Relaxed point defects in MgBeTe2 (Pna21)

Each is one defect in a periodic cell, named by the atoms that it adds and removes. Nearby atoms may have rearranged, and its site needn't be the most stable one. Unless it was free, the lattice is the bulk crystal's, which may come from another functional.

Mg in place of one Te atom (Be12Mg13Te23, charge -2, atomic moments summing to 0.7 μB), relaxed in r2SCAN:
48
Lattice="-7.3409 0 7.0131 0 -8.6389 7.0131 7.3409 8.6389 7.0131" pbc="T T T"
Mg 0.169 -0.122 2.299
Be -1.617 -0.004 4.106
Te 3.296 5.23 5.934
Te -0.452 -0.901 6.067
Te -0.686 -5.573 6.196
Te 2.925 1.276 6.241
Te -0.7 3.062 6.332
Be 4.255 3.203 6.986
Mg 0.664 -3.283 7.064
Mg -3.013 -0.991 7.065
Be 0.57 1.088 7.082
Te -3.074 -5.125 9.384
Te 0.53 0.85 9.533
Te -3.227 3.391 9.47
Te 4.194 3.355 9.458
Te -6.44 -2.97 9.678
Te 4.468 -1.28 9.715
Te 4.39 7.194 9.663
Te 0.725 5.484 9.76
Te 0.692 -3.255 9.859
Te -2.907 -1.122 9.859
Be -4.122 -3.183 10.426
Mg -4.706 1.149 10.352
Mg 6.849 3.33 10.415
Be 3.088 -3.252 10.462
Be -0.508 -1.178 10.519
Mg 3.114 1.02 10.485
Mg -0.668 3.17 10.485
Be 3.09 5.313 10.463
Mg -3.906 -7.536 10.564
Mg -0.787 -6.318 10.588
Te -4.102 -3.422 12.938
Te 3.295 5.263 12.916
Te -0.374 7.718 12.9
Te -0.392 -0.928 13.013
Te -4.441 -7.354 13.324
Te 3.002 1.281 13.267
Te -0.69 3.038 13.283
Mg -3.021 -1.048 13.928
Mg 0.726 5.36 13.95
Be -3.094 -5.413 14.021
Mg 0.713 -3.294 13.977
Mg 4.408 -1.042 13.952
Be 0.641 1.077 14.048
Be 4.303 3.285 13.964
Be -6.772 -7.534 14.072
Te 0.649 0.916 16.508
Be -0.479 -1.101 17.441

Mg in place of one Te atom (Be12Mg13Te23, charge -4), relaxed in r2SCAN:
48
Lattice="-7.3409 0 7.0131 0 -8.6389 7.0131 7.3409 8.6389 7.0131" pbc="T T T"
Te 0.323 0.942 2.478
Be -0.566 -1.099 3.503
Te -0.428 -0.951 5.952
Te -0.778 -5.707 6.203
Te -0.766 3.112 6.235
Te 3.285 5.169 6.182
Te -4.376 1.211 6.359
Te 2.853 1.221 6.386
Be 0.435 1.192 7.036
Mg -2.932 -1.094 7.096
Be 4.221 3.165 7.133
Mg 0.639 -3.399 7.16
Te -3.098 -5.191 9.435
Te 0.337 0.947 9.54
Te -3.254 3.437 9.531
Mg 1.108 -2.24 9.581
Te 4.081 3.266 9.592
Te -6.636 -3.128 9.794
Te 0.8 5.569 9.76
Te 4.413 7.328 9.838
Mg -0.158 -4.758 9.887
Te -3.116 -1.157 9.868
Te 4.674 -1.293 10.006
Be -4.226 -3.276 10.458
Mg 2.934 0.806 10.509
Mg 6.695 3.164 10.486
Mg -0.653 3.352 10.472
Be 3.067 5.331 10.547
Mg -4.099 -7.504 10.585
Mg -4.491 1.179 10.585
Be 3.1 -3.232 10.724
Be -0.794 -1.143 10.764
Mg 0.625 -3.142 12.147
Te -4.177 -3.539 12.889
Te 3.269 5.19 13.022
Te -0.387 7.677 13.074
Te -0.753 -0.871 13.255
Te 2.864 1.163 13.31
Te -0.748 3.031 13.342
Be -3.039 -5.413 14.038
Be 4.212 3.145 14.023
Mg 0.671 5.314 14.024
Be -6.761 -7.609 14.087
Mg 4.34 -1.112 14.054
Be 0.485 1.023 14.102
Mg -3.396 -1.257 14.324
Te 0.662 0.926 16.573
Be -0.309 -1.098 17.607

Mg in place of one Te atom (Be12Mg13Te23, charge +1, atomic moments summing to 0.4 μB), relaxed in r2SCAN:
48
Lattice="-7.3409 0 7.0131 0 -8.6389 7.0131 7.3409 8.6389 7.0131" pbc="T T T"
Te 0.413 0.944 2.449
Be -0.556 -1.085 3.504
Te -0.437 -0.957 5.988
Te 3.309 5.23 5.988
Te -0.732 3.096 6.113
Te -0.781 -5.637 6.27
Te 2.925 1.263 6.295
Mg -3.038 -1.037 6.929
Be 0.52 1.102 6.903
Be 4.26 3.212 7.029
Mg 0.506 -3.362 7.131
Te 0.465 0.826 9.434
Te -3.181 3.418 9.439
Te -3.246 -5.164 9.462
Te 4.123 3.395 9.478
Te -6.642 -3.064 9.786
Te -3.079 -1.218 9.756
Te 4.576 -1.186 9.766
Te 0.781 5.569 9.757
Te 4.436 7.388 9.799
Mg 1.142 -2.54 10.071
Mg -0.596 -5.195 10.225
Mg -4.238 -7.547 10.513
Mg -4.398 1.147 10.517
Mg 3.078 1.059 10.53
Mg 6.701 3.236 10.5
Mg -0.616 3.276 10.509
Be 3.145 5.4 10.494
Be -4.32 -3.241 10.557
Be 3.562 -3.193 10.61
Be -1.008 -0.605 10.641
Te -0.435 -0.957 12.933
Te -4.22 -3.409 13.03
Te 3.237 5.221 12.951
Te -0.388 7.706 12.962
Te -4.406 -7.343 13.294
Te 2.933 1.237 13.29
Te -0.722 3.037 13.28
Be -6.767 -7.569 14.017
Be -3.09 -5.368 13.962
Mg 0.7 -3.34 14
Mg -3.05 -1.087 13.993
Mg 4.394 -1.038 14.032
Be 0.59 1.081 14.002
Be 4.195 3.234 14.01
Mg 0.673 5.359 14.01
Te 0.542 0.943 16.461
Be -0.41 -1.041 17.514

Mg in place of one Te atom (Be12Mg13Te23, charge +3, atomic moments summing to 0.3 μB), relaxed in r2SCAN:
48
Lattice="-7.3409 0 7.0131 0 -8.6389 7.0131 7.3409 8.6389 7.0131" pbc="T T T"
Te 0.48 0.818 2.391
Be -0.578 -1.098 3.496
Mg 0.596 -3.373 5.977
Te -0.487 -0.9 5.969
Te 3.232 5.236 5.964
Te -0.786 -5.7 6.236
Te -4.425 1.231 6.265
Te 2.906 1.261 6.303
Te -0.744 3.013 6.318
Mg -3.071 -1.116 6.911
Be 0.56 1.038 6.993
Be 4.253 3.179 7.006
Te -3.271 -5.263 9.381
Te 4.148 3.537 9.409
Te 0.483 0.837 9.507
Te -3.29 3.367 9.452
Te -2.993 -1.291 9.713
Te 4.43 -1.216 9.784
Te 0.717 5.547 9.782
Te 4.403 7.405 9.818
Te -6.619 -3.12 9.861
Mg 3.155 1.276 10.428
Mg -4.366 -7.588 10.5
Be -4.207 -3.29 10.495
Mg -4.361 1.032 10.531
Mg 6.68 3.143 10.456
Mg -0.692 3.266 10.513
Be 3.083 5.448 10.512
Mg -0.919 -5.851 10.605
Be 3.436 -3.289 10.574
Be -0.945 -0.7 10.652
Mg 1.789 -1.327 11.311
Te -4.037 -3.489 12.939
Te 3.198 5.151 12.949
Te -0.54 -0.984 13.012
Te -0.424 7.654 12.973
Te 2.861 1.119 13.211
Te -0.757 3.025 13.277
Be 4.213 3.176 13.93
Be -6.77 -7.615 13.965
Be -3.132 -5.48 14.014
Mg -3.208 -1.113 14.021
Be 0.51 1.059 14.003
Mg 0.644 5.316 14.03
Mg 0.635 -3.361 14.061
Mg 4.404 -1.07 14.083
Te 0.448 0.853 16.433
Be -0.493 -1.105 17.543

Mg in place of one Te atom (Be12Mg13Te23, charge -1, atomic moments summing to 0.3 μB), relaxed in r2SCAN:
48
Lattice="-7.3409 0 7.0131 0 -8.6389 7.0131 7.3409 8.6389 7.0131" pbc="T T T"
Mg 0.276 -0.038 2.197
Be -1.526 0.023 4.135
Te 3.299 5.223 5.942
Te -0.475 -0.893 6.107
Te -0.675 -5.577 6.166
Te -4.352 1.229 6.22
Te 2.928 1.262 6.309
Te -0.688 3.063 6.345
Be 4.259 3.211 6.998
Mg 0.663 -3.308 7.075
Mg -3.038 -1.068 7.13
Be 0.566 1.095 7.121
Te -3.063 -5.13 9.39
Te -3.247 3.365 9.462
Te 4.191 3.387 9.463
Te 0.527 0.845 9.558
Te -6.451 -2.934 9.668
Te 4.442 -1.303 9.727
Te 4.396 7.284 9.73
Te 0.742 5.502 9.771
Te 0.672 -3.282 9.868
Te -2.912 -1.133 9.895
Mg -4.086 -7.491 10.417
Be -4.141 -3.19 10.439
Mg 6.832 3.368 10.396
Be 3.076 -3.273 10.467
Be -0.507 -1.185 10.539
Mg 3.12 1.029 10.488
Mg -4.637 1.138 10.489
Mg -0.673 3.179 10.479
Be 3.107 5.326 10.48
Mg -0.689 -6.209 10.586
Te -4.117 -3.446 12.941
Te 3.302 5.232 12.926
Te -0.394 7.694 12.884
Te -0.399 -0.938 13.016
Te 2.984 1.275 13.276
Te -0.703 3.042 13.274
Be -6.736 -7.556 13.886
Mg -3.016 -1.082 13.948
Mg 4.385 -1.039 13.948
Mg 0.728 5.341 13.94
Be -3.081 -5.427 14.009
Mg 0.719 -3.284 13.99
Be 0.611 1.079 14.026
Be 4.313 3.251 13.962
Te 0.562 0.924 16.485
Be -0.515 -1.12 17.429

Mg in place of one Te atom (Be12Mg13Te23, charge -3, atomic moments summing to 0.4 μB), relaxed in r2SCAN:
48
Lattice="-7.3409 0 7.0131 0 -8.6389 7.0131 7.3409 8.6389 7.0131" pbc="T T T"
Mg 0.11 -0.077 2.205
Be -1.578 -0.059 4.108
Te 3.33 5.263 5.949
Te -0.703 -5.562 6.145
Te -0.476 -0.913 6.125
Te 2.938 1.288 6.34
Te -0.727 3.045 6.355
Be 0.42 -7.609 7.004
Be 4.268 3.223 7.017
Mg 0.653 -3.3 7.079
Mg -3.047 -0.96 7.099
Be 0.561 1.087 7.115
Te -2.994 -5.108 9.392
Te 4.218 3.344 9.48
Te -3.249 3.374 9.489
Te 0.532 0.871 9.564
Te -6.421 -2.957 9.663
Te 4.469 -1.301 9.67
Te 0.74 5.447 9.697
Te 4.4 7.134 9.696
Te 0.695 -3.224 9.873
Te -2.953 -1.053 9.902
Be -4.097 -3.172 10.402
Be 3.1 -3.252 10.468
Be -0.539 -1.148 10.518
Mg 3.138 1 10.472
Mg -4.939 1.279 10.503
Mg -0.69 3.187 10.478
Be 3.08 5.283 10.477
Mg -3.779 -7.525 10.603
Mg -0.635 -6.384 10.612
Te -4.113 -3.442 12.933
Te 3.277 5.267 12.932
Te -0.391 -0.928 13.016
Te -4.516 -7.358 13.333
Te 3.026 1.273 13.259
Te -0.68 3.046 13.283
Mg 0.723 -3.319 13.919
Mg -3.026 -1.065 13.899
Mg 0.703 5.398 13.937
Be -3.134 -5.443 14.043
Mg 4.512 -0.993 14.012
Be 0.665 1.081 14.039
Be 4.31 3.295 13.967
Te 0.701 0.915 16.484
Be -0.466 -1.135 17.325
Mg -0.452 3.336 17.397
Te -0.389 -0.965 19.746

Be in place of one Te atom (Be13Mg12Te23, charge +4), relaxed in r2SCAN:
48
Lattice="-7.3409 0 7.0131 0 -8.6389 7.0131 7.3409 8.6389 7.0131" pbc="T T T"
Te 0.478 0.764 2.366
Be -0.583 -1.154 3.443
Te -0.479 -0.906 5.935
Te 3.313 5.103 5.921
Mg 0.619 -3.393 5.954
Te -4.417 1.196 6.241
Te -0.786 -5.711 6.274
Te 2.953 1.163 6.257
Te -0.722 3.06 6.252
Be 0.597 1.1 6.645
Mg -3.051 -1.115 6.91
Be 4.212 3.1 6.982
Te -3.281 -5.314 9.389
Te -3.302 3.254 9.408
Te 4.102 3.332 9.409
Te 0.477 0.842 9.599
Te -2.935 -1.382 9.709
Te 0.776 5.525 9.72
Te 4.418 7.3 9.743
Te 4.463 -1.37 9.758
Te -6.617 -3.176 9.85
Mg -0.704 3.32 10.377
Mg -4.296 -7.682 10.492
Mg -0.909 -5.89 10.54
Be -4.202 -3.351 10.506
Mg -4.361 0.908 10.487
Mg 3.201 0.967 10.468
Mg 6.628 3.135 10.502
Be 3.132 5.336 10.463
Be 3.71 -3.421 10.624
Be -0.956 -0.694 10.706
Be 0.628 1.123 12.032
Te -4.015 -3.516 12.936
Te 3.24 5.16 12.914
Te -0.481 -0.984 13.029
Te -0.431 7.613 12.959
Te -0.679 2.956 13.237
Te 2.868 1.159 13.263
Be -6.769 -7.651 13.943
Be -3.122 -5.521 13.962
Mg 0.769 -3.363 13.98
Mg -3.139 -1.172 14.031
Mg 4.374 -1.184 14.002
Be 4.208 3.223 13.956
Mg 0.725 5.332 14.021
Be 0.549 1.005 14.255
Te 0.451 0.821 16.573
Be -0.507 -1.201 17.534

Be in place of one Te atom (Be13Mg12Te23, charge -2), relaxed in r2SCAN:
48
Lattice="-7.3409 0 7.0131 0 -8.6389 7.0131 7.3409 8.6389 7.0131" pbc="T T T"
Be 0.203 0.613 2.198
Be -0.189 -1.033 3.463
Mg 2.217 1.101 3.566
Te -0.432 -0.916 6.01
Te 3.238 5.275 5.969
Te -0.75 -5.519 6.223
Te -0.757 3.059 6.24
Te -4.484 1.261 6.344
Te 2.907 1.287 6.335
Mg 0.65 -3.243 7.035
Be 4.22 3.26 7.004
Mg -3.018 -1.011 7.059
Be 0.528 1.117 7.051
Be 0.397 -7.485 7.197
Te -2.979 -5.28 9.499
Te 0.412 0.953 9.519
Te -3.336 3.338 9.525
Te 4.135 3.422 9.485
Te 4.415 -1.258 9.738
Te -6.491 -3.205 9.801
Te 0.698 -2.996 9.815
Te 0.762 5.538 9.751
Te 4.575 7.396 9.828
Te -3.081 -1.14 9.861
Mg -0.142 -5.685 10.287
Be -4.11 -3.301 10.493
Be 3.095 -3.228 10.488
Be -0.662 -1.032 10.521
Mg 3.016 1.057 10.489
Mg 6.737 3.196 10.478
Mg -0.747 3.286 10.495
Be 3.165 5.447 10.526
Mg -4.206 -7.575 10.564
Te -4.106 -3.444 12.987
Te -0.469 -0.892 12.997
Te 3.225 5.262 13.004
Te 2.95 1.275 13.292
Te -0.726 3.111 13.301
Mg 0.627 -3.293 13.964
Mg -3.065 -1.056 13.966
Be 0.574 1.112 14.011
Be 4.262 3.264 14.037
Mg 0.638 5.476 14.032
Be -3.115 -5.436 14.068
Mg 4.405 -1.023 14.066
Te 0.536 0.871 16.466
Be -0.548 -1.137 17.463
Te -0.452 -0.893 19.892

Be in place of one Te atom (Be13Mg12Te23, charge -4), loosely relaxed in r2SCAN:
48
Lattice="-7.3409 0 7.0131 0 -8.6389 7.0131 7.3409 8.6389 7.0131" pbc="T T T"
Be 0.19 0.664 2.26
Be -0.462 -0.847 3.466
Te -0.46 -0.913 6.027
Te 3.364 5.296 5.97
Te -0.736 -5.531 6.234
Te 2.882 1.252 6.152
Te -0.703 3.079 6.232
Be 4.157 3.208 6.923
Mg -3.072 -1.039 6.963
Be 0.558 1.095 7.019
Mg 0.625 -3.25 7.059
Te -3.22 -5.159 9.505
Te 0.484 0.882 9.512
Te -3.313 3.326 9.462
Te 4.069 3.334 9.456
Te 4.361 -1.302 9.706
Te 0.646 5.445 9.694
Te 0.667 -3.156 9.848
Te -6.69 -3.084 9.815
Te -2.996 -1.155 9.777
Te 4.295 7.268 9.936
Mg -5.051 1.005 10.166
Mg -0.481 -5.942 10.267
Be -4.293 -3.175 10.448
Mg -4.27 -7.583 10.492
Be 3.069 -3.319 10.545
Be -0.592 -1.142 10.485
Mg -0.763 3.179 10.497
Mg 6.688 3.221 10.478
Be 2.986 5.314 10.51
Mg 3.062 0.996 10.611
Te -4.133 -3.392 12.955
Te -0.431 -0.934 12.978
Te 3.143 5.194 12.993
Te -4.375 -7.304 13.262
Te -0.714 3.042 13.3
Te 3.071 1.171 13.403
Mg 0.783 -3.314 13.889
Mg -3.058 -1.018 13.936
Be -3.055 -5.381 14.008
Be 0.648 1.075 14.009
Be 4.215 3.262 14.047
Mg 0.552 5.467 14.049
Be -6.661 -7.485 14.382
Mg 5.591 0.176 15.018
Te 0.449 0.855 16.451
Be -0.6 -1.191 17.433
Te -0.386 -0.937 19.817

Be in place of one Te atom (Be13Mg12Te23, charge +3, atomic moments summing to 0.2 μB), loosely relaxed in r2SCAN:
48
Lattice="-7.3409 0 7.0131 0 -8.6389 7.0131 7.3409 8.6389 7.0131" pbc="T T T"
Te 0.388 0.929 2.431
Be -0.591 -1.089 3.443
Te -0.504 -0.92 5.94
Te 3.307 5.096 5.918
Te -0.811 -5.725 6.239
Mg 0.597 -3.39 6.196
Te 2.935 1.153 6.245
Te -0.736 3.052 6.193
Te -4.426 1.181 6.272
Be 0.571 1.102 6.633
Mg -3.064 -1.131 6.971
Be 4.205 3.086 6.971
Te -3.227 -5.297 9.409
Te -3.285 3.254 9.404
Te 4.108 3.315 9.406
Te 0.453 0.723 9.6
Te 4.41 7.297 9.747
Te -6.636 -3.125 9.822
Te -2.971 -1.36 9.756
Te 4.469 -1.367 9.751
Te 0.768 5.498 9.752
Mg -0.685 3.243 10.346
Mg -0.606 -5.215 10.369
Mg 3.154 0.951 10.437
Mg -4.221 -7.645 10.519
Be -4.236 -3.347 10.463
Mg -4.407 0.919 10.459
Mg 6.657 3.163 10.474
Be 3.132 5.324 10.465
Be 3.624 -3.412 10.598
Be -0.771 -1.117 10.615
Be 0.54 1.026 12.02
Te -4.05 -3.525 12.921
Te 3.234 5.159 12.916
Te -0.468 -1.046 13.036
Te -0.433 7.619 12.984
Te 2.86 1.151 13.247
Te -0.689 2.914 13.224
Be -6.779 -7.638 14.008
Be -3.115 -5.521 13.95
Mg 0.756 -3.409 14.003
Mg -3.125 -1.182 14.007
Mg 4.358 -1.181 14.001
Be 4.19 3.223 13.983
Mg 0.711 5.315 14.019
Be 0.566 0.975 14.256
Te 0.494 0.823 16.59
Be -0.503 -1.198 17.55

Be in place of one Te atom (Be13Mg12Te23, charge +1, atomic moments summing to 0.4 μB), loosely relaxed in r2SCAN:
48
Lattice="-7.3409 0 7.0131 0 -8.6389 7.0131 7.3409 8.6389 7.0131" pbc="T T T"
Te 0.386 1.066 2.488
Be -0.592 -0.98 3.472
Mg 0.641 -3.332 5.935
Te -0.524 -0.905 5.949
Te 3.095 5.239 5.918
Te -0.773 -5.636 6.194
Te -4.466 1.232 6.298
Te 2.888 1.193 6.255
Te -0.798 2.94 6.368
Mg -3.074 -1.084 7.003
Be 0.545 0.999 7.043
Be 4.146 3.143 6.985
Te 4.042 3.414 9.43
Te -3.074 -5.194 9.472
Te 0.414 0.77 9.495
Te -3.387 3.482 9.486
Te 4.471 -1.179 9.743
Te -6.614 -3.053 9.832
Te -2.878 -1.288 9.786
Te 4.393 7.372 9.773
Te 0.695 5.518 9.872
Mg 6.631 3.178 10.398
Mg -4.229 -7.528 10.514
Be -4.166 -3.264 10.469
Be 3.129 -3.053 10.478
Be -0.529 -1.238 10.509
Mg -4.366 1.038 10.462
Mg 2.986 1.063 10.504
Mg -0.764 3.175 10.469
Be 3.09 5.401 10.522
Mg -0.467 -4.936 10.642
Be 1.052 -2.774 11.397
Te -3.999 -3.447 12.944
Te -0.317 -1.026 12.958
Te 3.195 5.214 12.986
Te -0.49 7.693 13.024
Te 2.921 1.307 13.289
Te -0.81 3.019 13.277
Mg -2.992 -1.082 13.969
Mg 4.259 -1.027 14.013
Be 0.595 1.092 14.019
Be 4.244 3.267 14.022
Mg 0.604 5.327 13.995
Be -6.814 -7.565 14.052
Be -3.168 -5.476 14.064
Mg 0.522 -3.44 14.162
Te 0.522 0.885 16.473
Be -0.521 -1.084 17.56

Be in place of one Te atom (Be13Mg12Te23, charge -1, atomic moments summing to 0.4 μB), relaxed in r2SCAN:
48
Lattice="-7.3409 0 7.0131 0 -8.6389 7.0131 7.3409 8.6389 7.0131" pbc="T T T"
Be 0.184 0.568 2.17
Be -0.169 -1.008 3.598
Te 3.23 5.266 5.971
Te -0.423 -0.917 6.058
Te -0.755 -5.491 6.209
Te -0.746 3.037 6.213
Te 2.895 1.278 6.301
Mg 0.68 -3.253 7.039
Mg -3.035 -1.016 7.042
Be 4.219 3.259 6.986
Be 0.541 1.117 7.067
Be 0.425 -7.408 7.175
Te -3.04 -5.27 9.478
Te 0.429 0.941 9.523
Te -3.37 3.292 9.524
Te 4.134 3.428 9.467
Te -6.489 -3.138 9.802
Te 0.698 -3.054 9.823
Te 4.417 -1.273 9.76
Te -3.042 -1.173 9.843
Te 0.765 5.557 9.77
Te 4.634 7.461 9.818
Mg -0.307 -5.673 10.263
Be -4.118 -3.289 10.508
Be 3.097 -3.255 10.496
Be -0.633 -1.051 10.531
Mg -5.005 0.937 10.545
Mg 3.029 1.061 10.497
Mg 6.735 3.237 10.457
Mg -0.748 3.269 10.501
Be 3.188 5.451 10.511
Mg -4.24 -7.569 10.553
Te -4.088 -3.44 12.991
Te -0.464 -0.895 12.999
Te 3.224 5.271 12.982
Te -4.489 -7.371 13.349
Te 2.941 1.286 13.29
Te -0.73 3.112 13.3
Mg 0.623 -3.291 13.976
Mg -3.052 -1.052 13.986
Mg 4.368 -1.025 14.041
Be 0.569 1.114 14.01
Be 4.248 3.273 14.013
Mg 0.639 5.466 14.017
Be -3.116 -5.446 14.054
Te 0.518 0.892 16.472
Be -0.543 -1.106 17.497
Te -0.445 -0.853 19.956

Be in place of one Te atom (Be13Mg12Te23, charge -3, atomic moments summing to 0.4 μB), loosely relaxed in r2SCAN:
48
Lattice="-7.3409 0 7.0131 0 -8.6389 7.0131 7.3409 8.6389 7.0131" pbc="T T T"
Be 0.2 0.638 2.218
Be -0.617 -0.8 3.501
Te -0.475 -0.912 6.031
Te 3.374 5.302 5.971
Te -0.742 -5.506 6.208
Te 2.89 1.243 6.167
Te -0.698 3.056 6.232
Be 4.163 3.215 6.919
Mg -3.081 -1.05 6.981
Be 0.566 1.083 7.03
Mg 0.64 -3.241 7.053
Be 0.57 -7.416 7.273
Te -3.166 -5.254 9.503
Te 0.493 0.869 9.514
Te -3.287 3.334 9.461
Te 4.072 3.351 9.45
Te 4.361 -1.303 9.706
Te 0.652 5.465 9.695
Te 0.672 -3.18 9.842
Te -6.637 -3.005 9.785
Te -3.003 -1.179 9.792
Te 4.264 7.29 9.953
Mg -4.98 1.08 10.234
Mg -0.411 -5.923 10.334
Mg 6.692 3.296 10.439
Mg -4.357 -7.594 10.546
Be 3.084 -3.313 10.548
Be -4.24 -3.219 10.465
Be -0.598 -1.141 10.496
Mg -0.737 3.177 10.493
Be 2.984 5.305 10.519
Mg 3.076 0.998 10.606
Te -4.125 -3.41 12.958
Te -0.423 -0.939 12.981
Te 3.157 5.183 12.999
Te -4.417 -7.317 13.31
Te -0.71 3.03 13.289
Te 3.082 1.151 13.405
Mg 0.793 -3.316 13.889
Mg -3.042 -1.03 13.935
Be -3.064 -5.398 14.008
Be 0.652 1.069 14.008
Be 4.217 3.239 14.032
Mg 0.561 5.44 14.015
Mg 5.52 0.091 14.947
Te 0.419 0.89 16.449
Be -0.606 -1.172 17.425
Te -0.359 -0.923 19.812

One interstitial Be atom (Be25Mg24Te48, charge +2), relaxed in r2SCAN:
97
Lattice="-7.3409 -8.6389 -7.0131 -7.3409 8.6389 -7.0131 14.6818 0 -7.0131" pbc="T T T"
Te 0.443 0.892 -18.597
Be 3.131 -3.227 -17.525
Be -0.537 -1.098 -17.511
Mg 2.964 0.978 -17.489
Mg -4.315 1.063 -17.526
Te 3.241 -3.404 -15.063
Te -7.773 -0.894 -15.055
Te -0.417 -0.903 -15.05
Te 3.236 5.255 -14.911
Te -0.739 3.072 -14.759
Te -4.428 1.281 -14.742
Te 2.921 1.274 -14.734
Te 6.592 3.091 -14.723
Mg -3.006 -1.027 -14.06
Be 4.205 -5.405 -14.029
Mg 0.661 -3.264 -14.036
Mg -10.345 -1.043 -14.038
Mg 4.307 -1.05 -14.029
Be -6.787 1.098 -14.028
Be 0.556 1.097 -14.014
Be -3.106 3.243 -14.031
Be 4.241 3.212 -13.971
Mg 0.61 5.383 -13.976
Te 0.458 -7.717 -11.557
Te 4.132 -5.231 -11.562
Te -6.898 0.934 -11.558
Te 0.47 0.916 -11.552
Te 7.793 0.936 -11.566
Te -3.192 3.436 -11.565
Te -3.215 -5.231 -11.54
Te -10.518 3.388 -11.465
Te 4.123 3.402 -11.521
Te 0.797 -3.058 -11.251
Te 8.177 -3.087 -11.271
Te 4.482 -1.271 -11.253
Te -6.61 -3.051 -11.243
Te -10.242 -1.249 -11.25
Te -2.883 -1.207 -11.246
Te 0.768 5.586 -11.211
Te 8.115 5.58 -11.234
Te 4.444 7.387 -11.208
Be -4.236 -3.156 -10.917
Mg -4.318 1.105 -10.553
Mg -7.993 -5.396 -10.543
Mg -0.616 -5.36 -10.533
Mg 6.685 -5.445 -10.521
Be 3.158 -3.232 -10.517
Be -0.49 -1.09 -10.531
Be -7.892 -1.047 -10.517
Be 6.819 -1.024 -10.515
Mg 3.05 1.038 -10.512
Mg 10.332 1.108 -10.517
Mg -7.863 3.295 -10.467
Mg -0.623 3.263 -10.515
Mg 6.695 3.286 -10.501
Be -4.164 5.432 -10.519
Be 3.133 5.411 -10.498
Be -0.527 7.571 -10.508
Be 10.483 -3.261 -10.244
Te 3.264 -3.399 -8.056
Te -7.794 -0.873 -8.052
Te -0.39 -0.914 -8.06
Te 6.923 -0.917 -8.061
Te -4.097 5.259 -8.054
Te 3.246 5.24 -8.028
Te -4.126 -3.361 -7.865
Te -8.118 -5.604 -7.763
Te -4.439 1.311 -7.762
Te -4.426 -7.364 -7.726
Te -0.754 -5.555 -7.733
Te 2.932 1.265 -7.727
Te 10.259 1.255 -7.743
Te -0.749 3.065 -7.729
Te 6.596 3.063 -7.723
Mg -6.834 -3.266 -7.105
Mg -2.948 -0.901 -7.113
Be -6.793 -7.558 -7.034
Be -3.082 -5.453 -7
Mg 0.695 -3.266 -7.042
Mg 4.34 -1.046 -7.022
Mg 11.694 -1.003 -6.96
Be -6.79 1.113 -7.012
Be 0.572 1.102 -7.023
Be 7.895 1.088 -7.011
Be 4.235 3.234 -7.02
Be -3.108 3.268 -7.019
Mg -6.667 5.395 -7.003
Mg 0.652 5.385 -7.048
Be -4.199 -3.183 -5.456
Te 0.435 0.898 -4.554
Te -3.22 3.416 -4.552
Te 0.814 -3.061 -4.262
Te -2.933 -1.301 -4.258
Te 4.46 -1.233 -4.235
Be -0.461 -1.126 -3.52
Mg 3.015 1.049 -3.51
Te -0.445 -0.919 -1.066

One Mg vacancy (Be24Mg23Te48, charge -2), relaxed in r2SCAN:
95
Lattice="-7.3409 -8.6389 -7.0131 -7.3409 8.6389 -7.0131 14.6818 0 -7.0131" pbc="T T T"
Te 0.425 0.937 -18.551
Be 3.114 -3.235 -17.52
Be -0.568 -1.076 -17.527
Mg -4.325 1.053 -17.548
Mg 3 1.064 -17.511
Te -0.451 -0.918 -15.055
Te 3.224 -3.406 -15.046
Te -7.807 -0.896 -15.044
Te 3.072 5.199 -15.033
Te -4.446 1.256 -14.75
Te 2.891 1.253 -14.735
Te 6.57 3.061 -14.741
Te -0.711 3.151 -14.654
Be 4.161 3.294 -14.057
Be 4.217 -5.416 -14.008
Mg 0.636 -3.26 -14.029
Mg -10.376 -1.056 -14.025
Mg -3.028 -1.049 -14.041
Mg 4.306 -1.041 -14.007
Be -6.799 1.088 -14.013
Be 0.479 1.144 -14.037
Be -3.048 3.206 -14.043
Te 0.435 -7.728 -11.56
Te -10.575 3.402 -11.554
Te 4.09 3.427 -11.557
Te -3.223 -5.236 -11.54
Te 4.14 -5.226 -11.536
Te -6.894 0.922 -11.535
Te 0.437 0.921 -11.54
Te 7.785 0.92 -11.547
Te -3.219 3.404 -11.544
Te -6.588 -3.061 -11.26
Te 0.779 5.612 -11.346
Te 4.423 7.376 -11.251
Te 0.764 -3.06 -11.238
Te 8.098 -3.062 -11.235
Te -10.264 -1.253 -11.236
Te -2.911 -1.255 -11.244
Te 4.443 -1.248 -11.224
Te 8.091 5.58 -11.238
Mg -0.589 3.36 -10.593
Mg -7.99 -5.369 -10.527
Mg -0.63 -5.387 -10.529
Be -4.221 -3.232 -10.518
Be 3.14 -3.226 -10.501
Be -7.892 -1.084 -10.513
Be -0.538 -1.075 -10.512
Mg 10.354 1.047 -10.497
Mg -4.306 1.067 -10.524
Mg 3.023 1.066 -10.52
Mg -8.008 3.273 -10.506
Mg 6.658 3.264 -10.525
Be -4.206 5.409 -10.526
Be 3.037 5.423 -10.515
Be -0.491 7.489 -10.521
Mg 6.703 -5.348 -10.378
Be 10.461 -3.252 -10.427
Be 6.815 -1.07 -10.419
Te -4.129 -3.404 -8.045
Te 3.253 -3.408 -8.035
Te 7.03 -1.012 -8.007
Te -7.792 -0.913 -8.042
Te -0.448 -0.915 -8.035
Te -4.128 5.233 -8.042
Te 3.23 5.225 -8.028
Te -0.763 3.057 -7.765
Te -4.445 -7.386 -7.741
Te -8.098 -5.564 -7.742
Te -0.76 -5.565 -7.733
Te -4.426 1.247 -7.736
Te 2.933 1.229 -7.718
Te 10.257 1.259 -7.72
Te 6.582 3.073 -7.737
Mg 4.475 -1.076 -7.053
Be 7.849 1.035 -7.056
Mg 0.64 5.378 -7.062
Be -6.817 -7.552 -6.995
Be -3.131 -5.41 -7.006
Mg -6.701 -3.258 -6.981
Mg 0.679 -3.26 -7.014
Mg 11.554 -1.161 -7.043
Mg -3.024 -1.062 -7
Be -6.799 1.097 -7.001
Be 0.558 1.093 -7.014
Be -3.12 3.23 -7.015
Be 4.22 3.226 -7.008
Mg -6.718 5.38 -7.019
Te 0.451 0.919 -4.534
Te -3.228 3.404 -4.538
Te 0.752 -3.056 -4.219
Te -2.919 -1.262 -4.221
Te 4.45 -1.264 -4.237
Be -0.562 -1.078 -3.486
Mg 3.039 1.032 -3.518
Te -0.49 -0.905 -1.011
